Relaxed structures from a DFT study of Al on Mo's site in a stack of monoclinic HfO2(010) between Mo(110) electrodes with 5.6 more O per nm²

They can include metastable forms and reference structures, such as a clean host or a free molecule. Learned potentials proposed many of the starting structures, and made any amorphous part.

A periodic cell (AlHf56Mo74O124), relaxed in r2SCAN:
255
Lattice="10.59 0 0 -1.6816 10.0883 0 -0.1836 -0.7258 30.254" pbc="T T T"
Mo 7.859 5.644 0.014
Mo 7.557 0.493 0.104
Mo 4.982 2.492 0.05
Mo 7.632 3.089 0.094
Mo -0.194 3.847 0.12
Mo -0.063 6.464 0.072
Mo 8.119 8.36 0.069
Mo 0.191 9.119 0.117
Mo 3.747 3.444 2.136
Mo 3.993 6.13 2.119
Mo 4.219 8.791 2.129
Mo 0.767 0.049 2.17
Mo 3.479 0.727 2.164
Mo 6.172 1.39 2.151
Mo 8.952 2.107 2.232
Mo 1.021 2.717 2.18
Mo 6.441 4.113 2.25
Mo 9.133 4.785 2.24
Mo 1.294 5.464 2.227
Mo 6.662 6.793 2.21
Mo -1.184 7.428 2.225
Mo 1.526 8.114 2.215
Mo 6.988 9.502 2.156
Mo 7.412 0.419 4.393
Mo 10.119 1.068 4.415
Mo 2.259 1.761 4.375
Mo 4.938 2.415 4.385
Mo 7.662 3.106 4.38
Mo -0.202 3.775 4.431
Mo 2.52 4.469 4.381
Mo 5.194 5.12 4.393
Mo 7.935 5.794 4.442
Mo 0.051 6.457 4.433
Mo 2.759 7.151 4.43
Mo 5.472 7.806 4.392
Mo 8.189 8.479 4.42
Mo 0.302 9.143 4.427
Mo 3.017 9.826 4.383
Mo 6.209 1.397 6.516
Mo 1.066 2.789 6.537
Mo 0.755 0.071 6.633
Mo 3.485 0.736 6.632
Mo 8.913 2.08 6.621
Mo 3.737 3.464 6.617
Mo 6.411 4.102 6.564
Mo 9.167 4.786 6.619
Mo 6.682 6.785 6.606
Mo 4.249 8.83 6.642
Mo 6.957 9.453 6.627
Mo 1.266 5.473 6.681
Mo 3.976 6.141 6.657
Mo -1.172 7.457 6.713
Mo 1.546 8.169 6.668
Mo 4.809 -0.191 8.73
Mo 10.207 1.288 8.656
Mo 2.253 1.82 8.716
Mo 5.023 2.401 8.725
Mo 7.585 2.972 8.692
Mo 7.871 5.658 8.743
Mo 7.379 0.409 8.819
Mo 2.44 4.318 8.825
Mo 5.289 5.123 8.833
Mo 2.722 7.241 8.847
Mo 5.501 7.747 8.848
Mo -0.209 3.912 8.867
Mo 0.122 6.473 8.911
Mo 7.969 8.464 8.884
Al 0.167 9.204 8.869
O 9.333 0.103 9.986
O 3.587 5.447 10.08
O 9.415 5.457 10.226
O -0.858 8.231 10.165
O 2.435 0.076 10.38
O -0.245 2.528 10.541
O 4.049 7.961 10.502
O 2.385 2.847 10.56
O 6.527 5.267 10.614
O 1.401 7.152 10.603
O 6.818 7.871 10.608
O 5.002 2.826 10.693
O 7.759 2.951 10.695
O 7.01 0.373 10.928
Hf 8.796 1.42 11.533
Hf 3.683 1.487 11.467
Hf 8.033 6.415 11.545
Hf 2.924 6.443 11.726
Hf 0.313 8.647 11.893
Hf 0.967 3.429 11.967
Hf 6.336 3.633 11.999
Hf 5.468 8.748 11.973
O 2.016 9.74 12.531
O 2.606 4.686 12.625
O 8.855 -0.296 12.699
O 7.954 4.804 12.768
O -1.175 7.358 12.861
O 2.255 2.189 13.044
O -0.414 2.244 13.053
O 4.894 2.285 13.106
O 1.481 7.343 13.146
O 6.756 7.308 13.128
O 4.116 7.385 13.072
O 7.551 2.291 13.16
O 1.007 -0.311 13.331
O 0.063 4.747 13.312
O 5.289 4.823 13.346
O 6.276 -0.303 13.551
Hf 3.67 3.687 14.111
Hf 8.976 3.682 14.125
Hf 8.168 8.708 14.064
Hf 2.859 8.778 14.158
Hf 0.157 6.428 14.535
Hf 0.98 1.359 14.564
Hf 6.269 1.434 14.6
Hf 5.461 6.47 14.578
O 9.863 0.33 15.226
O 4.507 0.395 15.246
O 3.702 5.417 15.222
O 9.037 5.402 15.24
O 2.399 2.79 15.572
O 7.714 2.817 15.635
O -1.041 7.836 15.619
O 1.591 7.855 15.631
O 6.894 7.863 15.613
O -0.229 2.795 15.667
O 5.042 2.844 15.704
O 4.236 7.851 15.697
O 1.076 5.393 16.006
O 6.373 5.398 16.033
O 1.893 0.353 16.06
O 7.184 0.385 16.101
Hf 3.623 1.441 16.741
Hf 8.942 1.411 16.713
Hf 2.807 6.467 16.717
Hf 8.104 6.47 16.704
Hf 1.048 3.672 17.14
Hf 0.223 8.702 17.143
Hf 6.355 3.677 17.164
Hf 5.522 8.722 17.16
O 3.638 -0.316 17.82
O 8.948 -0.319 17.817
O 2.795 4.717 17.801
O 8.09 4.735 17.815
O -0.37 2.288 18.189
O 4.923 2.286 18.209
O -1.205 7.34 18.168
O 4.084 7.333 18.204
O 2.267 2.292 18.265
O 7.576 2.288 18.277
O 1.44 7.323 18.274
O 6.738 7.327 18.271
O 0.152 4.731 18.633
O 1.007 -0.325 18.657
O 6.298 -0.329 18.672
O 5.443 4.734 18.652
Hf 3.704 3.693 19.313
Hf 8.999 3.684 19.301
Hf 2.863 8.725 19.31
Hf 8.167 8.723 19.306
Hf 0.994 1.41 19.743
Hf 6.296 1.418 19.75
Hf 0.16 6.457 19.749
Hf 5.446 6.475 19.745
O 4.551 0.369 20.418
O 9.847 0.372 20.404
O 3.7 5.426 20.403
O 8.999 5.428 20.39
O 2.429 2.804 20.787
O 7.721 2.817 20.778
O 1.584 7.862 20.788
O 6.875 7.87 20.782
O -0.221 2.814 20.856
O 5.072 2.813 20.862
O -1.059 7.854 20.861
O 4.229 7.852 20.89
O 1.067 5.413 21.238
O 6.353 5.427 21.235
O 1.903 0.376 21.255
O 7.203 0.377 21.251
Hf 3.646 1.418 21.903
Hf 8.944 1.434 21.899
Hf 2.801 6.478 21.918
Hf 8.092 6.482 21.892
Hf 1.07 3.66 22.332
Hf 6.356 3.687 22.32
Hf 0.229 8.72 22.339
Hf 5.508 8.728 22.35
O 3.641 -0.304 23.039
O 8.94 -0.297 23.019
O 2.808 4.729 22.994
O 8.1 4.74 22.965
O -0.349 2.276 23.375
O 4.927 2.287 23.371
O 7.579 2.297 23.419
O 1.436 7.333 23.43
O 4.071 7.348 23.429
O 6.726 7.337 23.436
O -1.21 7.353 23.38
O 2.289 2.287 23.478
O 6.266 -0.303 23.826
O 0.165 4.73 23.806
O 5.449 4.729 23.827
O 1.034 -0.311 23.859
Hf 3.704 3.681 24.481
Hf 9.007 3.699 24.453
Hf 2.875 8.766 24.533
Hf 8.19 8.756 24.474
Hf 6.276 1.451 24.91
Hf 0.17 6.441 24.908
Hf 5.46 6.453 24.935
Hf 1.037 1.4 24.993
O 3.735 5.366 25.631
O 9.013 5.429 25.571
O 9.958 0.321 25.692
O 4.614 0.365 25.734
O 7.686 2.877 25.89
O 1.604 7.805 25.92
O 6.937 7.873 25.913
O -0.262 2.816 25.986
O 5.083 2.827 26.012
O 2.385 2.879 25.995
O -1.014 7.857 26.086
O 4.26 7.778 26.183
O 7.301 0.342 26.265
O 1.036 5.412 26.435
O 6.404 5.479 26.417
O 2.094 0.366 26.478
Hf 8.884 1.521 27.039
Hf 2.791 6.37 27.123
Hf 8.165 6.508 27.125
Hf 3.688 1.672 27.155
Hf 0.306 8.655 27.436
Hf 5.69 8.763 27.375
Hf 6.425 3.744 27.515
Hf 0.878 3.619 27.583
O 8.08 4.841 28.232
O 7.396 2.189 28.324
O 8.706 -0.088 28.391
O 1.981 7.805 28.447
O -0.458 2.239 28.494
O 2.173 2.349 28.518
O 4.729 3.068 28.505
O 2.152 4.945 28.537
O 6.808 7.387 28.49
O -0.881 7.212 28.647
O 3.949 0.487 28.846
O 4.22 6.071 28.834
O 1.104 -0.268 28.929
O 4.496 8.798 29.029
Mo 9.925 0.388 30.075
Mo 2.108 1.018 30.215
Mo 2.176 3.668 30.232
Mo 5.014 4.471 30.173
Mo 2.48 6.353 30.168
Mo 5.392 7.082 30.178
Mo 2.67 9.001 30.189

A periodic cell (AlHf56Mo74O124), relaxed in r2SCAN:
255
Lattice="10.59 0 0 -1.6816 10.0883 0 -0.1836 -0.7258 30.254" pbc="T T T"
Mo 7.85 5.648 0.014
Mo 7.55 0.498 0.103
Mo 4.974 2.498 0.051
Mo 7.624 3.094 0.097
Mo -0.199 3.852 0.123
Mo -0.069 6.47 0.074
Mo 8.11 8.363 0.068
Mo 0.182 9.126 0.119
Mo 3.738 3.451 2.137
Mo 3.981 6.135 2.117
Mo 4.211 8.795 2.126
Mo 0.754 0.054 2.173
Mo 3.469 0.733 2.161
Mo 6.164 1.397 2.154
Mo 8.939 2.113 2.234
Mo 1.011 2.72 2.182
Mo 9.126 4.79 2.242
Mo 1.282 5.468 2.229
Mo 6.655 6.798 2.211
Mo -1.197 7.432 2.225
Mo 1.516 8.119 2.215
Mo 6.979 9.511 2.156
Mo 6.428 4.121 2.253
Mo 7.399 0.419 4.382
Mo 10.11 1.073 4.417
Mo 2.241 1.766 4.38
Mo 4.92 2.42 4.38
Mo 7.661 3.113 4.39
Mo -0.214 3.778 4.432
Mo 2.504 4.475 4.392
Mo 5.19 5.131 4.402
Mo 7.927 5.804 4.445
Mo 0.038 6.463 4.437
Mo 2.752 7.152 4.415
Mo 5.465 7.812 4.39
Mo 8.179 8.486 4.438
Mo 0.29 9.148 4.425
Mo 3.007 9.831 4.378
Mo 6.184 1.423 6.505
Mo 0.738 0.086 6.644
Mo 3.47 0.738 6.623
Mo 8.891 2.087 6.604
Mo 1.029 2.777 6.57
Mo 3.72 3.466 6.617
Mo 6.397 4.108 6.552
Mo 9.165 4.794 6.623
Mo 6.688 6.806 6.645
Mo 1.539 8.155 6.643
Mo 4.228 8.82 6.607
Mo 6.955 9.487 6.641
Mo 1.274 5.476 6.658
Mo 3.982 6.152 6.666
Mo -1.182 7.471 6.732
Mo 4.767 -0.195 8.694
Mo 7.269 0.406 8.737
Mo 10.148 1.238 8.749
Mo 2.252 1.812 8.723
Mo 5.008 2.432 8.713
Mo 7.621 2.983 8.721
Mo 7.819 5.621 8.726
Mo -0.195 3.906 8.842
Mo 2.415 4.314 8.833
Mo 5.28 5.118 8.828
Mo 2.738 7.243 8.848
Al 0.209 9.186 8.835
Mo 0.155 6.465 8.909
Mo 5.545 7.847 8.871
Mo 7.994 8.615 8.945
O 3.586 5.45 10.065
O -0.759 8.136 10.067
O 9.398 5.485 10.201
O 2.463 0.067 10.343
O 9.954 0.058 10.348
O -0.248 2.639 10.526
O 4.105 7.931 10.536
O 2.379 2.857 10.56
O 6.513 5.277 10.629
O 1.441 7.146 10.607
O 6.882 7.888 10.61
O 5.013 2.815 10.695
O 7.765 2.93 10.702
O 7.221 0.294 10.827
Hf 8.869 1.379 11.498
Hf 3.677 1.494 11.457
Hf 8.042 6.385 11.554
Hf 2.956 6.447 11.731
Hf 0.308 8.648 11.869
Hf 0.976 3.442 11.983
Hf 6.349 3.616 12.005
Hf 5.515 8.731 12.004
O 1.997 9.745 12.519
O 2.617 4.691 12.63
O 8.816 -0.274 12.798
O 7.961 4.794 12.775
O -1.173 7.367 12.834
O 2.271 2.192 13.045
O -0.385 2.239 13.054
O 4.9 2.282 13.101
O 6.761 7.3 13.127
O 1.481 7.351 13.136
O 4.125 7.385 13.1
O 7.561 2.292 13.168
O 1.017 -0.317 13.334
O 0.063 4.755 13.307
O 5.297 4.82 13.348
O 6.236 -0.275 13.486
Hf 3.683 3.683 14.112
Hf 8.986 3.665 14.126
Hf 8.183 8.709 14.073
Hf 2.853 8.784 14.142
Hf 0.167 6.428 14.534
Hf 0.997 1.354 14.565
Hf 6.282 1.431 14.592
Hf 5.467 6.463 14.587
O 3.715 5.41 15.232
O 9.044 5.397 15.236
O 9.9 0.32 15.256
O 4.523 0.388 15.251
O 2.411 2.787 15.574
O 7.727 2.813 15.643
O -1.027 7.827 15.621
O 1.599 7.852 15.627
O 6.905 7.855 15.615
O -0.218 2.793 15.665
O 5.056 2.838 15.7
O 4.244 7.854 15.697
O 1.086 5.39 16
O 6.383 5.391 16.037
O 1.917 0.346 16.057
O 7.207 0.369 16.075
Hf 3.635 1.436 16.739
Hf 8.953 1.407 16.713
Hf 2.815 6.469 16.715
Hf 8.114 6.462 16.703
Hf 1.057 3.672 17.14
Hf 0.231 8.7 17.143
Hf 6.363 3.671 17.166
Hf 5.529 8.719 17.159
O 3.642 -0.317 17.826
O 8.945 -0.318 17.826
O 2.798 4.719 17.803
O 8.097 4.731 17.819
O -0.363 2.287 18.189
O 4.929 2.285 18.209
O -1.2 7.338 18.169
O 4.089 7.331 18.205
O 2.274 2.291 18.265
O 7.582 2.283 18.279
O 1.445 7.321 18.273
O 6.743 7.324 18.271
O 0.156 4.73 18.63
O 1.009 -0.325 18.652
O 6.298 -0.326 18.664
O 5.447 4.732 18.652
Hf 3.708 3.693 19.311
Hf 9.005 3.681 19.302
Hf 2.868 8.723 19.31
Hf 8.171 8.721 19.306
Hf 0.999 1.409 19.742
Hf 6.3 1.416 19.75
Hf 0.164 6.456 19.748
Hf 5.45 6.473 19.744
O 4.557 0.366 20.42
O 9.853 0.37 20.407
O 3.704 5.424 20.405
O 9.004 5.425 20.392
O 2.432 2.804 20.788
O 7.724 2.816 20.779
O 1.587 7.861 20.788
O 6.879 7.869 20.782
O -0.217 2.813 20.856
O 5.075 2.811 20.862
O -1.056 7.853 20.862
O 4.233 7.851 20.89
O 7.208 0.374 21.249
O 1.07 5.411 21.238
O 6.357 5.426 21.235
O 1.908 0.374 21.253
Hf 3.649 1.417 21.902
Hf 8.947 1.433 21.899
Hf 2.803 6.477 21.917
Hf 8.095 6.481 21.892
Hf 1.071 3.659 22.332
Hf 6.358 3.687 22.32
Hf 0.231 8.719 22.339
Hf 5.51 8.727 22.35
O 3.641 -0.304 23.04
O 8.94 -0.297 23.02
O 2.808 4.729 22.995
O 8.101 4.74 22.967
O -0.349 2.276 23.377
O 4.927 2.288 23.371
O 7.58 2.296 23.42
O 1.437 7.333 23.43
O 4.072 7.348 23.43
O 6.727 7.336 23.436
O -1.209 7.353 23.381
O 2.289 2.286 23.478
O 6.266 -0.303 23.825
O 0.166 4.731 23.806
O 5.449 4.729 23.826
O 1.034 -0.31 23.859
Hf 3.703 3.681 24.481
Hf 9.006 3.699 24.454
Hf 2.874 8.766 24.533
Hf 8.19 8.756 24.474
Hf 6.275 1.451 24.909
Hf 0.169 6.442 24.908
Hf 5.459 6.453 24.934
Hf 1.036 1.4 24.992
O 3.733 5.366 25.632
O 9.012 5.43 25.573
O 9.958 0.322 25.694
O 4.612 0.366 25.734
O 7.684 2.878 25.891
O 1.602 7.806 25.92
O 6.935 7.874 25.912
O -0.264 2.816 25.988
O 5.082 2.827 26.013
O 2.382 2.88 25.995
O -1.016 7.857 26.088
O 4.258 7.778 26.183
O 7.3 0.343 26.265
O 1.034 5.413 26.437
O 6.403 5.48 26.417
O 2.093 0.368 26.479
Hf 8.881 1.523 27.04
Hf 2.789 6.37 27.124
Hf 8.162 6.51 27.124
Hf 3.685 1.672 27.155
Hf 0.304 8.656 27.439
Hf 5.687 8.763 27.374
Hf 6.421 3.745 27.515
Hf 0.875 3.62 27.583
O 8.077 4.843 28.235
O 7.393 2.192 28.326
O 8.7 -0.085 28.395
O 1.98 7.808 28.445
O -0.462 2.237 28.498
O 2.17 2.352 28.519
O 4.723 3.075 28.506
O 2.148 4.948 28.538
O 6.804 7.39 28.488
O -0.886 7.215 28.65
O 3.947 0.491 28.846
O 4.215 6.075 28.838
O 1.098 -0.264 28.929
O 4.493 8.8 29.029
Mo 9.921 0.394 30.074
Mo 2.097 1.024 30.219
Mo 2.166 3.67 30.232
Mo 5.011 4.474 30.174
Mo 2.47 6.357 30.172
Mo 5.385 7.088 30.18
Mo 2.665 9.005 30.188
